Relaxed crystal structures

Mg4MnO5 (I4/m), relaxed in r2SCAN+rVV10:
{"group": "I4/m", "cell": {"a": 6.709, "c": 4.232}, "sites": [["Mg", "8h", 0.1988, 0.398, 0], ["Mn", "2a", 0, 0, 0], ["O", "2b", 0, 0, 0.5], ["O", "8h", 0.3083, 0.1056, 0]]}

K3Mn2F7 (I4/mmm), relaxed in r2SCAN+rVV10:
{"group": "I4/mmm", "cell": {"a": 4.158, "c": 21.347}, "sites": [["K", "2b", 0, 0, 0.5], ["K", "4e", 0, 0, 0.3153], ["Mn", "4e", 0, 0, 0.0985], ["F", "2a", 0, 0, 0], ["F", "4e", 0, 0, 0.1958], ["F", "8g", 0, 0.5, 0.0962]]}

K3Mn2H2F5 (Immm), relaxed in r2SCAN+rVV10:
{"group": "Immm", "cell": {"a": 3.761, "b": 4.21, "c": 21.866}, "sites": [["K", "2c", 0.5, 0.5, 0], ["K", "4i", 0, 0, 0.3126], ["Mn", "4i", 0, 0, 0.0976], ["F", "2a", 0, 0, 0], ["F", "4i", 0, 0, 0.1945], ["F", "4j", 0.5, 0, 0.5958], ["H", "4j", 0.5, 0, 0.0966]]}

NH4Rb4Mn2Cl9 (I-4m2), relaxed in r2SCAN+rVV10:
{"group": "I-4m2", "cell": {"a": 4.925, "c": 39.125}, "sites": [["Rb", "4e", 0, 0, 0.3773], ["Rb", "4e", 0, 0, 0.21], ["Mn", "4e", 0, 0, 0.0646], ["N", "2b", 0, 0, 0.5], ["H", "8i", 0.1702, 0, 0.5152], ["Cl", "2a", 0, 0, 0], ["Cl", "4e", 0, 0, 0.1287], ["Cl", "4e", 0, 0, 0.2926], ["Cl", "4f", 0, 0.5, 0.0619], ["Cl", "4f", 0, 0.5, 0.9365]]}

K3Mn2H2Cl5 (Immm), relaxed in r2SCAN+rVV10:
{"group": "Immm", "cell": {"a": 3.802, "b": 5.078, "c": 26.441}, "sites": [["K", "2c", 0.5, 0.5, 0], ["K", "4i", 0, 0, 0.3127], ["Mn", "4i", 0, 0, 0.0986], ["Cl", "2a", 0, 0, 0], ["Cl", "4i", 0, 0, 0.1959], ["Cl", "4j", 0.5, 0, 0.5951], ["H", "4j", 0.5, 0, 0.0985]]}

K3Mn2H2Cl5 (Immm), relaxed in r2SCANh:
{"group": "Immm", "cell": {"a": 3.839, "b": 5.121, "c": 26.659}, "sites": [["K", "2c", 0.5, 0.5, 0], ["K", "4i", 0, 0, 0.3129], ["Mn", "4i", 0, 0, 0.0985], ["Cl", "2a", 0, 0, 0], ["Cl", "4i", 0, 0, 0.1955], ["Cl", "4j", 0.5, 0, 0.5952], ["H", "4j", 0.5, 0, 0.0982]]}

Mg3Mn2(CN2)5 (C2/m), relaxed in r2SCAN+rVV10:
{"group": "C2/m", "cell": {"a": 28.3, "b": 3.264, "c": 5.099, "beta": 112.07}, "sites": [["Mg", "2a", 0, 0, 0], ["Mg", "4i", 0.2006, 0, 0.0027], ["Mn", "4i", 0.3996, 0, -0.0021], ["C", "2d", 0.5, 0, 0.5], ["C", "4i", 0.1003, 0, 0.502], ["C", "4i", 0.2991, 0, 0.4958], ["N", "4i", 0.5161, 0, 0.7591], ["N", "4i", 0.1184, 0, 0.7615], ["N", "4i", 0.0822, 0, 0.2426], ["N", "4i", 0.3152, 0, 0.7548], ["N", "4i", 0.2831, 0, 0.2371]]}

Ca3Mn2(CN2)5 (C2/m), relaxed in r2SCAN+rVV10:
{"group": "C2/m", "cell": {"a": 30.285, "b": 3.528, "c": 5.24, "beta": 112.33}, "sites": [["Ca", "2a", 0, 0, 0], ["Ca", "4i", 0.1968, 0, -0.0081], ["Mn", "4i", 0.4018, 0, 0.0063], ["C", "2d", 0.5, 0, 0.5], ["C", "4i", 0.0984, 0, 0.4944], ["C", "4i", 0.3036, 0, 0.5126], ["N", "4i", 0.5205, 0, 0.7516], ["N", "4i", 0.1111, 0, 0.747], ["N", "4i", 0.0857, 0, 0.2418], ["N", "4i", 0.3242, 0, 0.7643], ["N", "4i", 0.2828, 0, 0.2614]]}

Ca2MgMn2(CN2)5 (C2/m), relaxed in r2SCANh:
{"group": "C2/m", "cell": {"a": 29.846, "b": 3.469, "c": 5.183, "beta": 112.04}, "sites": [["Mg", "2a", 0, 0, 0], ["Ca", "4i", 0.1951, 0, -0.0129], ["Mn", "4i", 0.4068, 0, 0.0155], ["C", "2d", 0.5, 0, 0.5], ["C", "4i", 0.0927, 0, 0.4761], ["C", "4i", 0.305, 0, 0.5155], ["N", "4i", 0.5134, 0, 0.7541], ["N", "4i", 0.1081, 0, 0.7303], ["N", "4i", 0.0774, 0, 0.2209], ["N", "4i", 0.3276, 0, 0.7668], ["N", "4i", 0.2822, 0, 0.2647]]}

Ca2ZnMn2(CN2)5 (C2/m), relaxed in r2SCANh:
{"group": "C2/m", "cell": {"a": 27.495, "b": 3.479, "c": 5.183, "beta": 91.81}, "sites": [["Ca", "4i", 0.1948, 0, 0.5967], ["Zn", "2a", 0, 0, 0], ["Mn", "4i", 0.4077, 0, 0.2022], ["C", "2d", 0, 0.5, 0.5], ["C", "4i", 0.0916, 0, 0.2886], ["C", "4i", 0.3054, 0, 0.9056], ["N", "4i", 0.0762, 0, 0.0633], ["N", "4i", 0.1073, 0, 0.5111], ["N", "4i", 0.2825, 0, 0.7002], ["N", "4i", 0.3281, 0, 0.1122], ["N", "4i", 0.4867, 0, 0.2721]]}

CaMg2Mn2(CN2)5 (C2/m), relaxed in r2SCAN+rVV10:
{"group": "C2/m", "cell": {"a": 28.945, "b": 3.349, "c": 5.138, "beta": 112.04}, "sites": [["Ca", "2a", 0, 0, 0], ["Mg", "4i", 0.2026, 0, 0.0094], ["Mn", "4i", 0.3945, 0, -0.0143], ["C", "2d", 0.5, 0, 0.5], ["C", "4i", 0.106, 0, 0.5221], ["C", "4i", 0.2975, 0, 0.4901], ["N", "4i", 0.5249, 0, 0.7523], ["N", "4i", 0.1227, 0, 0.7799], ["N", "4i", 0.0893, 0, 0.2647], ["N", "4i", 0.3121, 0, 0.747], ["N", "4i", 0.283, 0, 0.2333]]}

CaMg2Mn2(CN2)5 (P-1), relaxed in r2SCAN+rVV10:
{"group": "P-1", "cell": {"a": 6.115, "b": 6.134, "c": 13.541, "alpha": 93.06, "beta": 94.65, "gamma": 113.66}, "sites": [["Ca", "2i", 0.2498, 0.249, 0.0008], ["Mg", "2i", 0.0497, 0.8491, 0.7895], ["Mg", "2i", 0.3486, 0.9504, 0.5961], ["Mn", "2i", 0.1512, 0.5498, 0.4037], ["Mn", "2i", 0.4493, 0.6528, 0.2096], ["C", "2i", 0.046, 0.3503, 0.7905], ["C", "2i", 0.1511, 0.0497, 0.4034], ["C", "2i", 0.2493, 0.7498, 0.998], ["C", "2i", 0.3488, 0.4502, 0.597], ["C", "2i", 0.4539, 0.1494, 0.2117], ["N", "2i", 0.0267, 0.1504, 0.3712], ["N", "2i", 0.0691, 0.539, 0.2415], ["N", "2i", 0.1373, 0.839, 0.9478], ["N", "2i", 0.1605, 0.24, 0.8225], ["N", "2i", 0.2338, 0.5615, 0.566], ["N", "2i", 0.2755, 0.9489, 0.4356], ["N", "2i", 0.3296, 0.2497, 0.1792], ["N", "2i", 0.3616, 0.6607, 0.0483], ["N", "2i", 0.4219, 0.9516, 0.756], ["N", "2i", 0.4639, 0.3389, 0.6278]]}

CaMg2Mn2(CN2)5 (P-1), relaxed in r2SCAN+rVV10:
{"group": "P-1", "cell": {"a": 5.806, "b": 8.839, "c": 5.135, "alpha": 104.01, "beta": 100.67, "gamma": 109.26}, "sites": [["Ca", "1a", 0, 0, 0], ["Mg", "2i", 0.6011, 0.2038, 0.0014], ["Mn", "2i", 0.2027, 0.4063, -0.0008], ["C", "1g", 0, 0.5, 0.5], ["C", "2i", 0.4114, 0.3062, 0.5061], ["C", "2i", 0.7833, 0.1078, 0.4998], ["N", "2i", 0.3542, 0.2654, 0.2502], ["N", "2i", 0.9276, 0.4423, 0.243], ["N", "2i", 0.5312, 0.6523, 0.237], ["N", "2i", 0.1374, 0.8316, 0.2441], ["N", "2i", 0.7035, 0.0476, 0.2439]]}
